Relaxed structures from a DFT study of these cases:
- the reaction Zr* + PMe3(g) → Zr(PMe3)* at a top Zr atom (originally bonded to already come out onto the surface, 6.4 Å from its site, and has 6 F) on fluorinated monoclinic ZrO2(-111), with 18.0 F per nm²
- the reaction Zr(PMe3)* + 4 F* → Zr vacancy + ZrF4(PMe3)(g) at a top Zr atom (originally bonded to already come out onto the surface, 6.4 Å from its site, and has 6 F) on fluorinated monoclinic ZrO2(-111), with 18.0 F per nm²
- the reaction Zr* + 4 F* → Zr vacancy + ZrF4(g) at a top Zr atom (originally bonded to already come out onto the surface, 6.4 Å from its site, and has 6 F) on fluorinated monoclinic ZrO2(-111), with 18.0 F per nm²
- the reaction Zr* + 4 F* + PMe3(g) → Zr vacancy + ZrF4(PMe3)(g) at a top Zr atom (originally bonded to already come out onto the surface, 6.4 Å from its site, and has 6 F) on fluorinated monoclinic ZrO2(-111), with 18.0 F per nm²
- a top Zr atom (originally bonded to already come out onto the surface, 6.4 Å from its site, and has 6 F) carrying 1 PMe3 on fluorinated monoclinic ZrO2(-111), with 18.0 F per nm²

They can include metastable forms and reference structures, such as a clean host or a free molecule. Learned potentials proposed many of the starting structures, and made any amorphous part.

A slab (C3F48H9O48PZr36), relaxed in r2SCAN+rVV10 with the first 48 atoms held:
145
Lattice="11.9703 0 0 -4.9808 11.1149 0 0 0 30" pbc="T T F"
F 9.416 1.998 6.005
F 3.769 5.708 6.004
F -1.879 9.416 6
F 6.556 1.361 6.582
F 0.907 5.067 6.582
F 7.224 8.771 6.582
F 2.499 2.951 6.812
F 8.819 6.657 6.812
F 3.168 10.36 6.813
F -0.054 2.424 6.918
F 6.268 6.127 6.92
F 0.618 9.832 6.919
F 1.662 0.015 7.116
F 7.983 3.722 7.116
F 2.332 7.427 7.116
F 10.669 0.321 7.457
F 5.018 4.027 7.457
F -0.633 7.733 7.457
Zr 9.733 2.516 7.792
Zr 4.082 6.221 7.793
Zr -1.568 9.925 7.79
O 4.276 0.652 7.855
O -1.375 4.358 7.854
O 4.945 8.062 7.856
Zr 6.382 0.217 8.083
Zr 0.73 3.923 8.081
Zr 7.05 7.628 8.082
Zr 3.832 2.529 8.253
Zr -1.818 6.235 8.253
Zr 4.502 9.94 8.254
F 8.421 0.907 8.529
F 2.77 4.612 8.528
F -2.88 8.319 8.529
Zr 0.496 0.382 8.725
Zr 6.815 4.087 8.724
Zr 1.165 7.793 8.724
F 1.828 2.098 8.913
F 8.149 5.802 8.914
F 2.499 9.507 8.915
O 5.924 2.207 8.965
O 0.273 5.912 8.964
O 6.593 9.617 8.966
O -0.662 2.122 9.224
O 5.658 5.827 9.225
O 0.008 9.533 9.225
O 8.57 3.279 9.473
O 2.92 6.984 9.473
O -2.73 10.69 9.473
O 3.84 2.978 10.219
O -1.798 6.673 10.199
O 4.529 10.4 10.191
O 6.644 0.271 10.521
O 1.007 3.888 10.524
O 7.358 7.655 10.521
O 0.239 0.297 10.845
O 6.549 4.002 10.837
O 0.881 7.714 10.828
Zr 5.532 2.047 11.15
Zr -0.066 5.714 11.126
Zr 6.205 9.427 11.139
O 4.93 7.859 11.222
O 4.239 0.47 11.327
Zr -0.273 2.358 11.341
O -1.391 4.151 11.295
Zr 6.051 6.078 11.331
Zr 0.396 9.776 11.309
Zr 8.616 3.552 11.517
Zr 2.956 7.233 11.545
Zr -2.691 10.945 11.531
O 9.733 1.741 11.587
O 4.117 5.439 11.62
O -1.582 9.137 11.581
Zr 8.431 0.174 11.744
Zr -2.851 7.555 11.749
Zr 2.772 3.902 11.823
O 8.113 5.613 12.048
O 2.431 9.336 11.987
O 1.779 1.887 12.138
O 1.697 5.664 12.215
O 7.332 1.994 12.38
O -4 9.355 12.393
O 4.45 2.937 12.735
O -1.144 6.551 12.71
O 5.116 10.3 12.682
O 6.167 6.478 13.404
O 0.423 10.02 13.377
O -0.247 2.68 13.456
O 9.005 3.804 13.627
O 3.495 7.686 13.582
O -2.357 11.064 13.659
O 8.04 0.014 13.892
F 0.044 0.145 14.002
F 6.48 3.902 13.96
O -3.171 7.418 13.951
F 0.878 7.536 14.03
O 2.374 3.659 14.068
Zr 2.197 9.192 14.106
Zr 1.497 1.745 14.223
Zr 7.871 5.568 14.17
F 5.648 1.295 14.312
F 6.232 8.881 14.569
Zr -3.617 9.473 14.631
Zr 7.618 2.056 14.703
Zr 4.509 3.387 14.712
F 0.127 5.066 14.731
Zr -1.065 7.164 14.656
Zr 5.043 10.807 14.686
O 9.7 1.66 14.949
O 4.116 5.314 14.915
Zr -1.411 3.451 14.99
Zr 4.908 7.15 15.005
Zr -0.63 10.809 15.03
O -1.597 9.046 15.058
F 3.428 1.672 15.25
F -2.207 5.539 15.404
F 3.866 9.288 15.496
Zr 2.058 5.147 15.66
F 1.097 9.708 15.75
F 1.607 0.111 15.819
F 0.537 2.698 15.812
F 6.757 6.017 15.772
F 8.318 3.657 15.878
F 2.588 7.045 15.921
F 5.925 2.904 16.064
F 7.54 0.904 16.241
F 8.071 8.587 16.301
F -0.168 6.97 16.367
F 5.955 10.794 16.388
F 3.238 3.719 16.509
F 4.36 0.002 16.904
F 5.027 7.457 16.881
F 1.229 4.967 17.355
P 10.454 3.257 17.806
H 9.123 1.264 18.101
H 8.107 2.713 18.127
H 0 1.441 18.193
H 9.322 5.331 18.25
H -0.886 5.538 18.325
H 0.818 3.001 18.412
C 9.057 2.293 18.451
C -0.099 2.449 18.599
C -1.714 4.883 18.592
H 9.108 2.303 19.542
H -0.279 2.388 19.674
H -1.755 4.768 19.678

A slab (C3F48H9O48PZr36), relaxed in r2SCAN+rVV10 with the first 48 atoms held:
145
Lattice="11.9703 0 0 -4.9808 11.1149 0 0 0 30" pbc="T T F"
F 9.416 1.998 6.005
F 3.769 5.708 6.004
F -1.879 9.416 6
F 6.556 1.361 6.582
F 0.907 5.067 6.582
F 7.224 8.771 6.582
F 2.499 2.951 6.812
F 8.819 6.657 6.812
F 3.168 10.36 6.813
F -0.054 2.424 6.918
F 6.268 6.127 6.92
F 0.618 9.832 6.919
F 1.662 0.015 7.116
F 7.983 3.722 7.116
F 2.332 7.427 7.116
F 10.669 0.321 7.457
F 5.018 4.027 7.457
F -0.633 7.733 7.457
Zr 9.733 2.516 7.792
Zr 4.082 6.221 7.793
Zr -1.568 9.925 7.79
O 4.276 0.652 7.855
O -1.375 4.358 7.854
O 4.945 8.062 7.856
Zr 6.382 0.217 8.083
Zr 0.73 3.923 8.081
Zr 7.05 7.628 8.082
Zr 3.832 2.529 8.253
Zr -1.818 6.235 8.253
Zr 4.502 9.94 8.254
F 8.421 0.907 8.529
F 2.77 4.612 8.528
F -2.88 8.319 8.529
Zr 0.496 0.382 8.725
Zr 6.815 4.087 8.724
Zr 1.165 7.793 8.724
F 1.828 2.098 8.913
F 8.149 5.802 8.914
F 2.499 9.507 8.915
O 5.924 2.207 8.965
O 0.273 5.912 8.964
O 6.593 9.617 8.966
O -0.662 2.122 9.224
O 5.658 5.827 9.225
O 0.008 9.533 9.225
O 8.57 3.279 9.473
O 2.92 6.984 9.473
O -2.73 10.69 9.473
O 3.843 2.984 10.217
O -1.805 6.653 10.187
O 4.522 10.383 10.199
O 6.64 0.278 10.528
O 1.006 3.899 10.518
O 7.344 7.643 10.508
O 0.228 0.28 10.845
O 6.547 3.995 10.844
O 0.888 7.715 10.824
Zr -0.049 5.716 11.103
Zr 6.206 9.426 11.146
Zr 5.52 2.047 11.163
O 4.227 0.472 11.304
Zr -0.28 2.355 11.336
O -1.38 4.164 11.337
Zr 6.049 6.064 11.343
O 4.935 7.86 11.251
Zr 0.382 9.785 11.323
Zr 8.622 3.553 11.527
Zr -2.695 10.932 11.524
O 9.719 1.743 11.561
O 4.113 5.44 11.592
Zr 2.962 7.25 11.551
O -1.596 9.141 11.55
Zr 8.431 0.17 11.745
Zr -2.877 7.551 11.728
Zr 2.782 3.896 11.807
O 2.413 9.352 11.992
O 1.763 1.877 12.086
O 8.119 5.589 12.068
O 1.716 5.672 12.232
O 7.316 1.988 12.393
O -3.994 9.318 12.405
O -1.129 6.691 12.614
O 5.15 10.339 12.695
O 4.407 2.911 12.759
O 6.164 6.421 13.417
O 0.406 10.082 13.4
O -0.274 2.558 13.452
O 3.491 7.745 13.588
O 9.012 3.756 13.663
O -2.345 11.078 13.653
O 8.042 0.016 13.895
O -3.16 7.325 13.942
O 2.248 3.631 14.032
F 6.423 3.834 14.025
F 0.933 7.502 13.975
F -0.039 5.069 14.136
Zr 2.176 9.242 14.118
F -4.839 11.098 14.137
Zr 1.492 1.687 14.17
Zr 7.843 5.485 14.219
F 5.561 1.359 14.476
Zr -1.06 7.057 14.543
Zr 7.636 2.054 14.643
F 6.217 8.808 14.565
O 3.968 5.329 14.679
Zr -3.596 9.326 14.672
Zr 5.073 10.787 14.714
Zr 4.389 3.41 14.767
O 9.659 1.622 14.983
Zr 4.869 7.109 15.01
O -1.523 8.924 15.016
Zr -1.315 3.374 15.068
Zr -0.711 10.796 15.115
Zr 1.831 5.317 15.29
F 3.275 1.738 15.394
F -2.157 5.489 15.449
F 3.835 9.328 15.522
F 0.273 1.942 15.773
F 6.655 5.923 15.777
F 1.037 9.636 15.767
F 8.185 3.681 15.875
F 2.686 7.015 15.957
F -2.979 10.821 15.951
F 0.208 6.638 16.11
F 7.395 1.023 16.244
F 5.577 3.166 16.277
F 0.359 4.24 16.277
F 8.071 8.331 16.275
F 5.978 10.672 16.418
F 2.849 4.113 16.508
F 4.492 0.101 16.95
F 5.066 7.492 16.865
P 10.318 3.061 17.82
H 8.962 1.101 18.198
H 7.978 2.566 18.18
H 9.239 5.19 18.18
H -0.118 1.28 18.291
H 0.702 2.846 18.331
H -0.965 5.343 18.254
C 8.921 2.141 18.518
C -1.814 4.723 18.544
C -0.205 2.316 18.619
H 8.978 2.185 19.607
H -1.857 4.659 19.633
H -0.323 2.348 19.704

A slab (C3F48H9O48PZr36), relaxed in r2SCAN+rVV10 with the first 48 atoms held:
145
Lattice="11.9703 0 0 -4.9808 11.1149 0 0 0 30" pbc="T T F"
F 9.416 1.998 6.005
F 3.769 5.708 6.004
F -1.879 9.416 6
F 6.556 1.361 6.582
F 0.907 5.067 6.582
F 7.224 8.771 6.582
F 2.499 2.951 6.812
F 8.819 6.657 6.812
F 3.168 10.36 6.813
F -0.054 2.424 6.918
F 6.268 6.127 6.92
F 0.618 9.832 6.919
F 1.662 0.015 7.116
F 7.983 3.722 7.116
F 2.332 7.427 7.116
F 10.669 0.321 7.457
F 5.018 4.027 7.457
F -0.633 7.733 7.457
Zr 9.733 2.516 7.792
Zr 4.082 6.221 7.793
Zr -1.568 9.925 7.79
O 4.276 0.652 7.855
O -1.375 4.358 7.854
O 4.945 8.062 7.856
Zr 6.382 0.217 8.083
Zr 0.73 3.923 8.081
Zr 7.05 7.628 8.082
Zr 3.832 2.529 8.253
Zr -1.818 6.235 8.253
Zr 4.502 9.94 8.254
F 8.421 0.907 8.529
F 2.77 4.612 8.528
F -2.88 8.319 8.529
Zr 0.496 0.382 8.725
Zr 6.815 4.087 8.724
Zr 1.165 7.793 8.724
F 1.828 2.098 8.913
F 8.149 5.802 8.914
F 2.499 9.507 8.915
O 5.924 2.207 8.965
O 0.273 5.912 8.964
O 6.593 9.617 8.966
O -0.662 2.122 9.224
O 5.658 5.827 9.225
O 0.008 9.533 9.225
O 8.57 3.279 9.473
O 2.92 6.984 9.473
O -2.73 10.69 9.473
O 3.842 2.986 10.217
O -1.806 6.656 10.187
O 4.523 10.384 10.198
O 6.641 0.278 10.527
O 1.005 3.897 10.516
O 7.346 7.642 10.508
O 0.23 0.282 10.846
O 6.547 3.995 10.844
O 0.886 7.715 10.824
Zr -0.05 5.715 11.101
Zr 6.208 9.426 11.145
Zr 5.521 2.047 11.161
O 4.936 7.859 11.248
O 4.228 0.473 11.301
Zr -0.28 2.355 11.339
O -1.38 4.163 11.335
Zr 6.049 6.064 11.344
Zr 0.383 9.785 11.324
Zr 8.623 3.554 11.526
Zr 2.962 7.249 11.55
Zr -2.693 10.934 11.525
O 9.72 1.743 11.565
O 4.114 5.439 11.596
O -1.593 9.142 11.557
Zr 8.432 0.168 11.743
Zr -2.878 7.552 11.729
Zr 2.78 3.897 11.806
O 2.415 9.35 11.99
O 1.764 1.88 12.091
O 8.119 5.59 12.069
O 1.716 5.671 12.224
O 7.316 1.988 12.391
O -3.993 9.32 12.404
O -1.136 6.68 12.613
O 5.153 10.337 12.693
O 4.408 2.914 12.758
O 6.16 6.412 13.419
O 0.416 10.098 13.398
O -0.272 2.564 13.456
O 3.497 7.741 13.583
O 9.012 3.756 13.664
O -2.341 11.084 13.652
O 8.046 0.013 13.892
O -3.161 7.329 13.946
F 0.92 7.519 13.95
O 2.253 3.635 14.047
F 6.425 3.833 14.033
F -0.027 5.075 14.145
Zr 2.18 9.236 14.119
F -4.837 11.103 14.136
Zr 1.496 1.689 14.177
Zr 7.844 5.486 14.22
F 5.563 1.37 14.476
Zr -1.059 7.059 14.54
Zr 7.644 2.051 14.634
F 6.22 8.807 14.564
O 3.966 5.326 14.717
Zr -3.592 9.332 14.673
Zr 5.077 10.786 14.71
Zr 4.392 3.407 14.765
O 9.664 1.619 14.98
Zr 4.868 7.109 15.012
O -1.521 8.928 15.013
Zr -1.314 3.375 15.076
Zr -0.701 10.797 15.109
Zr 1.827 5.313 15.324
F 3.28 1.741 15.401
F -2.157 5.491 15.449
F 3.841 9.326 15.52
F 0.28 1.951 15.779
F 6.668 5.938 15.781
F 1.034 9.617 15.762
F 8.184 3.675 15.876
F 2.67 7.043 15.932
F -2.975 10.831 15.95
F 0.211 6.65 16.109
F 7.39 1.021 16.233
F 5.556 3.178 16.293
F 0.32 4.252 16.296
F 8.068 8.357 16.285
F 5.982 10.673 16.414
F 2.809 4.124 16.555
F 4.52 0.109 16.939
F 5.043 7.479 16.871
P 10.285 3.028 17.825
H 9.003 1.018 18.18
H 7.958 2.442 18.17
H 9.126 5.106 18.225
H -0.1 1.293 18.288
H -1.083 5.327 18.289
H 0.666 2.889 18.358
C 8.918 2.054 18.506
C -0.223 2.321 18.629
C -1.907 4.672 18.574
H 8.969 2.092 19.596
H -0.352 2.333 19.713
H -1.938 4.588 19.662

A slab (C3F48H9O48PZr36), relaxed in r2SCAN+rVV10 with the first 48 atoms held:
145
Lattice="11.9703 0 0 -4.9808 11.1149 0 0 0 30" pbc="T T F"
F 9.416 1.998 6.005
F 3.769 5.708 6.004
F -1.879 9.416 6
F 6.556 1.361 6.582
F 0.907 5.067 6.582
F 7.224 8.771 6.582
F 2.499 2.951 6.812
F 8.819 6.657 6.812
F 3.168 10.36 6.813
F -0.054 2.424 6.918
F 6.268 6.127 6.92
F 0.618 9.832 6.919
F 1.662 0.015 7.116
F 7.983 3.722 7.116
F 2.332 7.427 7.116
F 10.669 0.321 7.457
F 5.018 4.027 7.457
F -0.633 7.733 7.457
Zr 9.733 2.516 7.792
Zr 4.082 6.221 7.793
Zr -1.568 9.925 7.79
O 4.276 0.652 7.855
O -1.375 4.358 7.854
O 4.945 8.062 7.856
Zr 6.382 0.217 8.083
Zr 0.73 3.923 8.081
Zr 7.05 7.628 8.082
Zr 3.832 2.529 8.253
Zr -1.818 6.235 8.253
Zr 4.502 9.94 8.254
F 8.421 0.907 8.529
F 2.77 4.612 8.528
F -2.88 8.319 8.529
Zr 0.496 0.382 8.725
Zr 6.815 4.087 8.724
Zr 1.165 7.793 8.724
F 1.828 2.098 8.913
F 8.149 5.802 8.914
F 2.499 9.507 8.915
O 5.924 2.207 8.965
O 0.273 5.912 8.964
O 6.593 9.617 8.966
O -0.662 2.122 9.224
O 5.658 5.827 9.225
O 0.008 9.533 9.225
O 8.57 3.279 9.473
O 2.92 6.984 9.473
O -2.73 10.69 9.473
O 3.843 2.984 10.218
O -1.805 6.654 10.187
O 4.522 10.383 10.199
O 6.641 0.278 10.528
O 1.007 3.898 10.517
O 7.345 7.642 10.508
O 0.229 0.28 10.845
O 6.547 3.995 10.844
O 0.888 7.715 10.824
Zr -0.049 5.715 11.102
Zr 6.207 9.426 11.146
Zr 5.52 2.047 11.163
O 4.935 7.86 11.25
O 4.227 0.472 11.304
Zr -0.28 2.355 11.336
O -1.379 4.163 11.336
Zr 6.049 6.064 11.344
Zr 0.382 9.785 11.324
Zr 8.622 3.553 11.527
Zr -2.694 10.932 11.524
O 9.719 1.743 11.562
O 4.113 5.44 11.593
Zr 2.962 7.25 11.55
O -1.596 9.14 11.552
Zr 8.431 0.17 11.744
Zr -2.878 7.551 11.728
Zr 2.782 3.897 11.806
O 2.413 9.352 11.991
O 1.763 1.877 12.086
O 8.12 5.589 12.07
O 1.716 5.672 12.23
O 7.316 1.989 12.394
O -3.994 9.318 12.404
O -1.131 6.688 12.613
O 5.151 10.338 12.695
O 4.407 2.913 12.759
O 6.165 6.421 13.417
O 0.408 10.085 13.4
O -0.274 2.56 13.452
O 3.495 7.747 13.585
O 9.013 3.757 13.664
O -2.344 11.079 13.652
O 8.043 0.016 13.894
O -3.159 7.326 13.944
O 2.249 3.631 14.033
F 6.424 3.835 14.025
F 0.93 7.507 13.966
F -0.035 5.07 14.137
Zr 2.176 9.242 14.119
F -4.838 11.098 14.138
Zr 1.494 1.687 14.17
Zr 7.844 5.485 14.221
F 5.561 1.36 14.474
Zr -1.058 7.058 14.541
Zr 7.636 2.054 14.642
F 6.218 8.807 14.568
O 3.967 5.329 14.682
Zr -3.594 9.326 14.672
Zr 5.074 10.788 14.712
Zr 4.389 3.411 14.767
O 9.659 1.622 14.983
Zr 4.868 7.11 15.009
O -1.522 8.925 15.016
Zr -1.313 3.374 15.069
Zr -0.71 10.796 15.115
Zr 1.83 5.316 15.295
F 3.277 1.739 15.394
F -2.154 5.49 15.45
F 3.835 9.329 15.522
F 0.276 1.942 15.772
F 6.656 5.927 15.778
F 1.036 9.633 15.767
F 8.184 3.682 15.875
F 2.683 7.024 15.943
F -2.976 10.823 15.95
F 0.212 6.639 16.108
F 7.393 1.021 16.241
F 5.577 3.164 16.277
F 0.354 4.241 16.28
F 8.073 8.338 16.28
F 5.977 10.673 16.417
F 2.846 4.114 16.513
F 4.495 0.104 16.949
F 5.056 7.486 16.866
P 10.318 3.04 17.821
H 8.982 1.065 18.189
H 7.982 2.52 18.18
H 9.211 5.144 18.222
H -0.115 1.259 18.278
H 0.706 2.826 18.323
H -0.995 5.328 18.27
C 8.93 2.103 18.514
C -0.199 2.294 18.612
C -1.829 4.691 18.566
H 8.988 2.142 19.604
H -0.313 2.319 19.698
H -1.855 4.614 19.655

A slab (C3F48H9O48PZr36), relaxed in r2SCAN+rVV10 with the first 48 atoms held:
145
Lattice="11.9703 0 0 -4.9808 11.1149 0 0 0 30" pbc="T T F"
F 9.416 1.998 6.005
F 3.769 5.708 6.004
F -1.879 9.416 6
F 6.556 1.361 6.582
F 0.907 5.067 6.582
F 7.224 8.771 6.582
F 2.499 2.951 6.812
F 8.819 6.657 6.812
F 3.168 10.36 6.813
F -0.054 2.424 6.918
F 6.268 6.127 6.92
F 0.618 9.832 6.919
F 1.662 0.015 7.116
F 7.983 3.722 7.116
F 2.332 7.427 7.116
F 10.669 0.321 7.457
F 5.018 4.027 7.457
F -0.633 7.733 7.457
Zr 9.733 2.516 7.792
Zr 4.082 6.221 7.793
Zr -1.568 9.925 7.79
O 4.276 0.652 7.855
O -1.375 4.358 7.854
O 4.945 8.062 7.856
Zr 6.382 0.217 8.083
Zr 0.73 3.923 8.081
Zr 7.05 7.628 8.082
Zr 3.832 2.529 8.253
Zr -1.818 6.235 8.253
Zr 4.502 9.94 8.254
F 8.421 0.907 8.529
F 2.77 4.612 8.528
F -2.88 8.319 8.529
Zr 0.496 0.382 8.725
Zr 6.815 4.087 8.724
Zr 1.165 7.793 8.724
F 1.828 2.098 8.913
F 8.149 5.802 8.914
F 2.499 9.507 8.915
O 5.924 2.207 8.965
O 0.273 5.912 8.964
O 6.593 9.617 8.966
O -0.662 2.122 9.224
O 5.658 5.827 9.225
O 0.008 9.533 9.225
O 8.57 3.279 9.473
O 2.92 6.984 9.473
O -2.73 10.69 9.473
O 3.835 2.951 10.22
O -1.801 6.653 10.198
O 4.527 10.406 10.188
O 6.65 0.261 10.548
O 1.013 3.917 10.545
O 7.342 7.628 10.524
O 0.237 0.311 10.814
O 6.551 4.003 10.826
O 0.888 7.703 10.838
Zr -0.066 5.723 11.149
Zr 6.198 9.427 11.122
Zr 5.534 2.051 11.178
O 4.924 7.858 11.223
Zr -0.27 2.355 11.277
O -1.394 4.158 11.33
Zr 0.407 9.771 11.346
O 4.243 0.457 11.351
Zr 6.036 6.069 11.353
Zr 8.612 3.55 11.49
Zr -2.68 10.958 11.508
O 9.747 1.753 11.59
O 4.095 5.433 11.593
Zr 2.962 7.248 11.55
O -1.577 9.149 11.603
Zr -2.874 7.556 11.746
Zr 8.435 0.17 11.767
Zr 2.806 3.875 11.849
O 2.457 9.329 12.008
O 1.772 1.865 12.124
O 8.086 5.577 12.104
O 1.7 5.675 12.337
O -3.982 9.397 12.307
O 7.351 2.015 12.378
O 4.492 2.915 12.739
O -1.185 6.627 12.665
O 5.176 10.294 12.672
F -0.226 2.677 13.346
O 6.057 6.445 13.428
O 0.502 10.089 13.407
O 3.461 7.624 13.582
F 8.918 3.776 13.654
O -2.316 11.066 13.804
O 8.111 0.017 13.884
O -3.265 7.452 13.899
O 2.371 3.707 13.995
F 0.858 7.549 13.981
O 0.215 0.13 14.225
Zr 1.458 1.752 14.224
Zr 7.68 5.498 14.228
Zr 2.261 9.218 14.162
F -0.039 5.079 14.327
O 6.518 3.825 14.44
Zr -3.549 9.455 14.488
F 5.609 1.372 14.603
Zr -1.186 6.953 14.636
Zr 5.248 10.909 14.649
Zr 7.732 2.067 14.716
Zr 4.511 3.443 14.801
F 6.353 8.84 14.78
O 9.778 1.696 14.907
Zr 1.848 5.637 14.938
O 4.004 5.372 15.034
O -1.519 8.922 15.011
Zr 4.86 7.199 15.144
Zr -0.598 10.764 15.078
F 3.244 1.72 15.381
F 4.038 9.346 15.433
F -2.531 5.66 15.454
F 6.761 6.326 15.833
F 2.611 7.375 15.822
F 1.139 9.744 15.799
F 0.406 2.265 15.873
F 0.166 6.659 16.123
F 8.477 3.341 16.197
F 7.481 0.974 16.278
F -3.659 9.923 16.352
F 1.853 4.592 16.512
F 10.689 0.141 16.647
F 5.012 3.113 16.62
Zr 10.364 2.339 16.9
F -0.874 10.925 16.95
F 4.928 7.5 17.02
F -1.038 4.133 17.194
H 2.3 1.101 17.872
H 2.227 2.85 18.164
F 9.275 1.914 18.4
C 1.991 1.871 18.58
H 7.241 10.461 18.771
P 0.209 1.742 18.884
C 11.938 0.067 19.538
H 2.552 1.726 19.505
H 5.904 11.036 19.777
H 0.075 3.882 19.974
C -0.11 2.853 20.285
H -4.407 11.02 20.431
H -1.156 2.764 20.579
H 0.531 2.609 21.134

A slab (C3F48H9O48PZr36), relaxed in r2SCAN+rVV10 with the first 48 atoms held:
145
Lattice="11.9703 0 0 -4.9808 11.1149 0 0 0 30" pbc="T T F"
F 9.416 1.998 6.005
F 3.769 5.708 6.004
F -1.879 9.416 6
F 6.556 1.361 6.582
F 0.907 5.067 6.582
F 7.224 8.771 6.582
F 2.499 2.951 6.812
F 8.819 6.657 6.812
F 3.168 10.36 6.813
F -0.054 2.424 6.918
F 6.268 6.127 6.92
F 0.618 9.832 6.919
F 1.662 0.015 7.116
F 7.983 3.722 7.116
F 2.332 7.427 7.116
F 10.669 0.321 7.457
F 5.018 4.027 7.457
F -0.633 7.733 7.457
Zr 9.733 2.516 7.792
Zr 4.082 6.221 7.793
Zr -1.568 9.925 7.79
O 4.276 0.652 7.855
O -1.375 4.358 7.854
O 4.945 8.062 7.856
Zr 6.382 0.217 8.083
Zr 0.73 3.923 8.081
Zr 7.05 7.628 8.082
Zr 3.832 2.529 8.253
Zr -1.818 6.235 8.253
Zr 4.502 9.94 8.254
F 8.421 0.907 8.529
F 2.77 4.612 8.528
F -2.88 8.319 8.529
Zr 0.496 0.382 8.725
Zr 6.815 4.087 8.724
Zr 1.165 7.793 8.724
F 1.828 2.098 8.913
F 8.149 5.802 8.914
F 2.499 9.507 8.915
O 5.924 2.207 8.965
O 0.273 5.912 8.964
O 6.593 9.617 8.966
O -0.662 2.122 9.224
O 5.658 5.827 9.225
O 0.008 9.533 9.225
O 8.57 3.279 9.473
O 2.92 6.984 9.473
O -2.73 10.69 9.473
O 3.835 2.951 10.22
O -1.802 6.653 10.198
O 4.527 10.406 10.188
O 6.649 0.261 10.549
O 1.013 3.918 10.545
O 7.342 7.627 10.524
O 0.236 0.311 10.814
O 6.55 4.002 10.827
O 0.887 7.702 10.838
Zr -0.066 5.723 11.149
Zr 6.198 9.427 11.122
Zr 5.534 2.051 11.178
O 4.925 7.857 11.222
Zr -0.27 2.355 11.277
O -1.394 4.158 11.33
Zr 0.406 9.772 11.347
O 4.243 0.457 11.351
Zr 6.036 6.069 11.353
Zr 8.612 3.55 11.49
Zr -2.68 10.959 11.509
O 9.748 1.754 11.591
O 4.095 5.433 11.593
Zr 2.962 7.248 11.55
O -1.578 9.15 11.603
Zr -2.874 7.556 11.746
Zr 8.435 0.17 11.768
Zr 2.806 3.874 11.85
O 2.457 9.329 12.008
O 1.772 1.865 12.124
O 8.085 5.577 12.104
O 1.7 5.675 12.338
O -3.982 9.397 12.306
O 7.351 2.015 12.379
O 4.491 2.914 12.738
O -1.185 6.627 12.665
O 5.175 10.294 12.672
F -0.226 2.678 13.347
O 6.057 6.446 13.43
O 0.502 10.088 13.407
O 3.462 7.624 13.581
F 8.919 3.777 13.654
O -2.317 11.066 13.802
O 8.11 0.017 13.885
O -3.266 7.453 13.899
O 2.371 3.706 13.995
F 0.86 7.547 13.981
O 0.214 0.129 14.224
Zr 1.457 1.752 14.225
Zr 7.68 5.498 14.228
Zr 2.262 9.218 14.161
F -0.041 5.079 14.33
O 6.517 3.825 14.438
Zr -3.549 9.456 14.488
F 5.608 1.372 14.603
Zr -1.186 6.953 14.637
Zr 5.248 10.909 14.65
Zr 7.731 2.067 14.715
Zr 4.511 3.442 14.801
F 6.355 8.84 14.785
O 9.777 1.696 14.907
Zr 1.847 5.636 14.938
O 4.004 5.37 15.034
O -1.52 8.923 15.012
Zr 4.86 7.197 15.144
Zr -0.599 10.763 15.079
F 3.243 1.718 15.382
F 4.038 9.346 15.433
F -2.532 5.662 15.455
F 6.76 6.324 15.834
F 2.612 7.373 15.822
F 1.139 9.743 15.797
F 0.406 2.264 15.874
F 0.165 6.662 16.124
F 8.476 3.342 16.196
F 7.48 0.975 16.277
F -3.655 9.933 16.351
F 1.851 4.593 16.513
F 10.689 0.141 16.648
F 5.013 3.111 16.62
Zr 10.362 2.339 16.901
F 4.928 7.498 17.021
F -0.869 10.926 16.952
F -1.038 4.132 17.194
H 2.289 1.08 17.876
H 2.229 2.833 18.153
F 9.271 1.917 18.401
C 1.987 1.858 18.577
H 7.22 10.463 18.796
P 0.205 1.745 18.887
H 2.549 1.717 19.503
C 11.926 0.078 19.557
H 5.891 11.057 19.801
H 0.105 3.893 19.962
C -0.104 2.871 20.278
H -4.417 11.037 20.449
H -1.154 2.804 20.564
H 0.525 2.619 21.134
